Relaxed structures from a DFT study of the aqueous equilibrium [In(C2H8N2)(H2O)4]³⁺ + C2H8N2 ⇌ [In(C2H8N2)2(H2O)2]³⁺ + 2 H2O; ligand, in any protonation state: ethylenediamine

They can include metastable forms and fragments. Learned potentials proposed many of the starting structures.

A dissolved species (4 C, 20 H, 1 In, 4 N and 2 O atoms, charge +3, singlet), relaxed in B3LYP-D4 in a continuum of water:
31
pbc="F F F"
In 0.036 -0.088 -0.417
N 1.258 1.801 -0.573
C 0.396 2.953 -0.212
C -0.471 2.602 0.993
N -1.275 1.39 0.706
H 2.062 1.74 0.06
H 1.639 1.911 -1.517
H 1.007 3.839 0.013
H -0.238 3.181 -1.082
H -1.12 3.452 1.243
H 0.165 2.384 1.864
H -1.636 0.979 1.572
H -2.092 1.625 0.134
N -1.233 -1.942 -0.26
C -0.966 -2.588 1.049
C 0.529 -2.56 1.351
N 1.03 -1.165 1.317
H -1.004 -2.578 -1.03
H -2.226 -1.714 -0.357
H -1.519 -2.028 1.817
H -1.327 -3.626 1.051
H 0.718 -3.019 2.332
H 1.08 -3.133 0.59
H 2.05 -1.145 1.231
H 0.804 -0.678 2.19
O -1.102 0.429 -2.331
O 1.407 -1.158 -1.903
H -0.804 -0.048 -3.125
H 1.75 -0.591 -2.615
H 2.186 -1.596 -1.518
H -1.104 1.371 -2.573

A dissolved species (4 C, 20 H, 1 In, 4 N and 2 O atoms, charge +3, singlet), relaxed in B3LYP-D4 in a continuum of water:
31
pbc="F F F"
In 0.327 -0.24 0.121
N -1.149 0.944 1.372
C -0.4 1.978 2.127
C 0.678 2.594 1.243
N 1.577 1.535 0.723
H -1.84 1.379 0.753
H -1.673 0.336 2.008
H 0.058 1.49 3
H -1.078 2.765 2.488
H 1.247 3.34 1.815
H 0.219 3.097 0.379
H 2.248 1.246 1.441
H 2.128 1.881 -0.068
N -0.343 0.378 -1.958
C -1.44 -0.526 -2.379
C -1.121 -1.961 -1.97
N -0.887 -2.033 -0.507
H -0.65 1.355 -1.971
H 0.447 0.314 -2.607
H -2.363 -0.188 -1.885
H -1.592 -0.476 -3.467
H -0.206 -2.305 -2.473
H -1.947 -2.624 -2.264
H -1.777 -2.033 0.002
H -0.408 -2.903 -0.255
O 1.052 -1.336 1.997
O 2.226 -1.129 -0.78
H 1.234 -2.283 1.866
H 0.453 -1.289 2.762
H 2.89 -1.424 -0.133
H 2.09 -1.881 -1.382

A dissolved species (4 C, 22 H, 1 In, 4 N and 3 O atoms, charge +3, singlet), relaxed in B3LYP-D4 in a continuum of water:
34
pbc="F F F"
In -0.311 0.559 0.713
N 0.555 0.926 -1.375
C 0.438 -0.071 -2.472
C -0.925 -0.108 -3.143
N -1.974 -0.806 -2.347
H 1.553 1.093 -1.21
H 0.189 1.829 -1.698
H 1.17 0.179 -3.255
H 0.705 -1.063 -2.077
H -0.829 -0.64 -4.098
H -1.291 0.907 -3.352
H -1.703 -1.777 -2.148
H -2.856 -0.843 -2.871
N 1.738 0.643 1.691
C 2.38 -0.685 1.545
C 1.368 -1.789 1.835
N 0.195 -1.652 0.941
H 2.323 1.375 1.28
H 1.626 0.882 2.681
H 2.746 -0.768 0.51
H 3.24 -0.78 2.223
H 1.847 -2.771 1.708
H 1.012 -1.712 2.873
H 0.398 -2.048 0.018
H -0.607 -2.172 1.307
O -0.451 2.823 1.063
O -2.257 0.506 -0.045
O -1.107 0.514 2.897
H -1.171 3.243 0.561
H 0.348 3.336 0.853
H -2.867 0.091 0.584
H -2.168 -0.313 -1.407
H -1.603 1.317 3.132
H -1.712 -0.225 3.081

A dissolved species (4 C, 22 H, 1 In, 4 N and 3 O atoms, charge +3, singlet), relaxed in B3LYP-D4 in a continuum of water:
34
pbc="F F F"
In 0.193 0.492 0.135
N -0.034 -1.568 1.087
C -1.065 -2.551 0.656
C -2.467 -2.257 1.167
N -3.165 -1.167 0.429
H -0.114 -1.417 2.099
H 0.884 -2.005 0.962
H -1.054 -2.614 -0.441
H -0.788 -3.541 1.048
H -3.072 -3.166 1.062
H -2.45 -1.976 2.23
H -4.121 -1.047 0.787
H -3.246 -1.389 -0.571
N 0.814 2.477 -0.804
C 2.274 2.468 -1.049
C 2.704 1.102 -1.573
N 2.299 0.044 -0.618
H 0.302 2.611 -1.681
H 0.55 3.255 -0.193
H 2.777 2.682 -0.095
H 2.558 3.248 -1.77
H 3.792 1.089 -1.732
H 2.212 0.892 -2.535
H 2.335 -0.878 -1.061
H 2.947 0.01 0.175
O -0.488 -0.383 -1.89
O -1.736 1.051 0.723
O 1.11 1.239 2.112
H -2.654 -0.22 0.524
H -0.11 0.062 -2.668
H -1.451 -0.367 -2.021
H -2.059 1.803 0.205
H 1.855 0.722 2.462
H 0.469 1.3 2.84

A dissolved species (4 C, 20 H, 1 In, 4 N and 2 O atoms, charge +3, singlet), relaxed in B3LYP-D4 in a continuum of water:
31
pbc="F F F"
In -0.161 -0.588 0.328
N -0.656 1.325 -0.699
C 0.251 2.507 -0.611
C 0.391 3.086 0.793
N 1.523 2.503 1.571
H -0.769 1.088 -1.691
H -1.593 1.6 -0.383
H 1.231 2.222 -1.019
H -0.163 3.293 -1.259
H -0.528 2.94 1.379
H 0.578 4.165 0.717
H 2.423 2.704 1.116
H 1.564 2.918 2.51
N -1.437 -2.37 -0.069
C -0.687 -3.342 -0.905
C 0.113 -2.607 -1.974
N 1.004 -1.608 -1.338
H -2.292 -2.066 -0.547
H -1.736 -2.798 0.812
H -0.011 -3.9 -0.241
H -1.379 -4.054 -1.377
H 0.692 -3.331 -2.566
H -0.565 -2.068 -2.653
H 1.345 -0.929 -2.024
H 1.833 -2.062 -0.94
O -1.709 -0.075 1.953
O 1.257 -0.186 1.765
H 1.451 1.442 1.686
H -2.611 0.107 1.636
H -1.459 0.699 2.486
H 2.099 -0.615 1.544

A dissolved species (4 C, 22 H, 1 In, 4 N and 3 O atoms, charge +3, singlet), relaxed in B3LYP-D4 in a continuum of water:
34
pbc="F F F"
In 0.196 0.52 0.114
N -0.015 -1.542 1.065
C -1.054 -2.521 0.644
C -2.447 -2.226 1.179
N -3.154 -1.127 0.462
H -0.082 -1.395 2.078
H 0.901 -1.98 0.925
H -1.062 -2.578 -0.454
H -0.774 -3.514 1.026
H -3.058 -3.132 1.076
H -2.412 -1.955 2.244
H -4.103 -1.009 0.835
H -3.25 -1.339 -0.539
N 0.817 2.508 -0.814
C 2.275 2.494 -1.067
C 2.694 1.137 -1.621
N 2.281 0.06 -0.692
H 0.301 2.65 -1.687
H 0.561 3.283 -0.196
H 2.785 2.686 -0.111
H 2.561 3.287 -1.773
H 3.782 1.12 -1.78
H 2.202 0.954 -2.588
H 2.297 -0.85 -1.161
H 2.938 -0.009 0.091
O -0.573 -0.223 -1.929
O -1.715 1.09 0.746
O 1.171 1.25 2.073
H -2.64 -0.182 0.557
H -0.298 -1.123 -2.174
H -1.542 -0.221 -1.997
H -2.042 1.852 0.245
H 0.547 1.321 2.815
H 1.913 0.715 2.405

A dissolved species (4 C, 22 H, 1 In, 4 N and 3 O atoms, charge +3, singlet), relaxed in B3LYP-D4 in a continuum of water:
34
pbc="F F F"
In -0.297 0.593 0.682
N 0.55 0.962 -1.413
C 0.433 -0.032 -2.513
C -0.94 -0.088 -3.162
N -1.969 -0.79 -2.344
H 1.548 1.134 -1.254
H 0.18 1.864 -1.733
H 1.147 0.234 -3.307
H 0.722 -1.021 -2.128
H -0.853 -0.627 -4.115
H -1.32 0.922 -3.372
H -1.681 -1.754 -2.133
H -2.856 -0.849 -2.858
N 1.757 0.644 1.654
C 2.376 -0.697 1.519
C 1.341 -1.782 1.795
N 0.188 -1.629 0.878
H 2.35 1.361 1.227
H 1.663 0.899 2.642
H 2.755 -0.789 0.49
H 3.224 -0.806 2.209
H 1.804 -2.773 1.685
H 0.964 -1.692 2.826
H 0.409 -2.015 -0.045
H -0.625 -2.145 1.221
O -0.327 2.879 0.867
O -2.253 0.544 -0.05
O -1.079 0.623 2.87
H -0.15 3.218 1.761
H -1.178 3.271 0.606
H -2.852 0.11 0.575
H -2.161 -0.287 -1.411
H -2.048 0.671 2.931
H -0.823 -0.15 3.402

A dissolved species (4 C, 22 H, 1 In, 4 N and 3 O atoms, charge +3, singlet), relaxed in B3LYP-D4 in a continuum of water:
34
pbc="F F F"
In -0.293 0.597 0.686
N 0.547 0.968 -1.412
C 0.447 -0.036 -2.505
C -0.923 -0.116 -3.157
N -1.949 -0.813 -2.331
H 1.542 1.161 -1.257
H 0.157 1.86 -1.737
H 1.159 0.234 -3.299
H 0.75 -1.018 -2.112
H -0.828 -0.67 -4.101
H -1.311 0.887 -3.386
H -1.654 -1.771 -2.102
H -2.833 -0.888 -2.847
N 1.771 0.621 1.631
C 2.375 -0.724 1.477
C 1.336 -1.801 1.774
N 0.161 -1.63 0.889
H 2.368 1.337 1.207
H 1.686 0.866 2.622
H 2.729 -0.815 0.439
H 3.238 -0.844 2.147
H 1.786 -2.795 1.644
H 0.99 -1.714 2.815
H 0.348 -2.023 -0.039
H -0.651 -2.131 1.257
O -0.336 2.879 0.9
O -2.244 0.561 -0.062
O -1.061 0.641 2.878
H 0.017 3.226 1.737
H -1.231 3.251 0.819
H -2.853 0.147 0.569
H -2.149 -0.295 -1.408
H -1.924 1.08 2.974
H -1.168 -0.232 3.293

A dissolved species with 12 outer waters (4 C, 44 H, 1 In, 4 N and 14 O atoms, charge +3, singlet), relaxed in B3LYP-D4 in a continuum of water:
67
pbc="F F F"
In 0.101 0.325 0.19
N 1.497 2.084 -0.043
C 0.883 3.296 0.541
C 0.089 2.941 1.795
N -0.916 1.906 1.476
H 2.387 1.854 0.428
H 1.698 2.231 -1.036
H 1.653 4.043 0.789
H 0.212 3.736 -0.211
H -0.388 3.846 2.199
H 0.76 2.535 2.567
H -1.322 1.503 2.328
H -1.698 2.311 0.952
N -1.332 -1.395 0.477
C -0.963 -2.147 1.698
C 0.553 -2.195 1.872
N 1.101 -0.822 1.875
H -1.293 -2.006 -0.345
H -2.293 -1.037 0.566
H -1.419 -1.636 2.557
H -1.362 -3.171 1.659
H 0.797 -2.718 2.809
H 1.014 -2.749 1.042
H 2.118 -0.832 1.774
H 0.884 -0.365 2.776
O -1.084 0.943 -1.63
O 1.431 -0.875 -1.216
H -1.213 0.182 -2.272
H 1.499 -0.514 -2.138
H 2.36 -1 -0.872
H -0.575 1.63 -2.144
O 3.86 -1.193 -0.156
H 3.873 -1.957 0.479
H 4.59 -1.35 -0.774
O -0.185 -3.065 -1.833
H 0.556 -2.465 -1.596
H 0.223 -3.849 -2.229
O 3.912 1.135 1.347
H 4.752 1.604 1.233
H 3.999 0.315 0.808
O -2.594 0.507 3.676
H -3.117 1.173 4.145
H -3.095 0.311 2.845
O -3.364 2.003 -0.476
H -4.051 2.292 -1.095
H -2.633 1.645 -1.03
O 0.075 0.23 4.437
H 0.368 1.131 4.642
H -0.87 0.327 4.185
O 1.274 0.019 -3.773
H 1.831 -0.347 -4.476
H 0.381 -0.394 -3.875
O -1.204 -1.037 -3.383
H -0.971 -1.879 -2.927
H -2.002 -1.207 -3.939
O 0.578 2.544 -2.991
H 0.943 1.756 -3.457
H 0.244 3.13 -3.687
O -3.819 -0.025 1.286
H -4.74 -0.326 1.274
H -3.77 0.728 0.644
O -3.428 -1.489 -4.925
H -4.193 -0.957 -4.654
H -3.298 -1.27 -5.862
O 3.866 -3.223 1.65
H 3.143 -3.847 1.484
H 3.686 -2.878 2.539

A dissolved species with 12 outer waters (4 C, 46 H, 1 In, 4 N and 15 O atoms, charge +3, singlet), relaxed in B3LYP-D4 in a continuum of water:
70
pbc="F F F"
In 0.61 -0.142 0.06
N 1.455 0.143 -2.064
C 1.477 -0.933 -3.087
C 0.155 -1.144 -3.807
N -0.91 -1.756 -2.97
H 2.422 0.434 -1.9
H 1 0.982 -2.464
H 2.212 -0.672 -3.864
H 1.819 -1.87 -2.624
H 0.329 -1.808 -4.664
H -0.234 -0.189 -4.19
H -0.662 -2.698 -2.598
H -1.769 -1.872 -3.519
N 2.736 -0.088 0.893
C 3.358 -1.413 0.696
C 2.363 -2.512 1.058
N 1.13 -2.369 0.254
H 3.257 0.655 0.414
H 2.715 0.155 1.887
H 3.647 -1.5 -0.363
H 4.267 -1.52 1.307
H 2.824 -3.498 0.899
H 2.087 -2.431 2.12
H 1.256 -2.781 -0.673
H 0.351 -2.876 0.679
O 0.592 2.087 0.347
O -1.308 -0.246 -0.796
O -0.207 -0.252 2.194
H 1.044 2.404 1.184
H -0.327 2.478 0.369
H -1.995 -0.612 -0.206
H -1.148 -1.155 -2.118
H -1.055 0.262 2.279
H -0.408 -1.174 2.529
O -2.009 -3.532 0.811
H -2.646 -4.242 0.986
H -2.549 -2.705 0.789
O -0.667 -4.226 -1.559
H -1.186 -4.001 -0.752
H -1.153 -4.952 -1.978
O -2.437 5.648 0.867
H -3.252 5.96 0.441
H -1.745 6.237 0.527
O -3.401 -1.158 0.912
H -3.228 -0.357 1.463
H -4.264 -1.019 0.496
O -2.537 1.077 2.238
H -2.901 1.445 3.057
H -2.4 1.844 1.619
O -1.929 2.985 0.435
H -2.216 2.73 -0.475
H -2.117 3.947 0.547
O -0.683 -2.715 3.093
H -1.199 -3.127 2.359
H -1.273 -2.727 3.862
O 3.235 2.428 -0.857
H 3.699 3.247 -0.627
H 2.313 2.573 -0.575
O -2.233 1.865 -2.011
H -1.921 1.008 -1.574
H -3.044 1.652 -2.495
O 1.837 2.961 2.526
H 2.752 3.184 2.295
H 1.903 2.16 3.106
O 0.125 2.544 -3.239
H -0.765 2.368 -2.848
H 0.444 3.337 -2.785
O 1.797 0.604 3.875
H 1.002 0.271 3.396
H 1.565 0.599 4.815
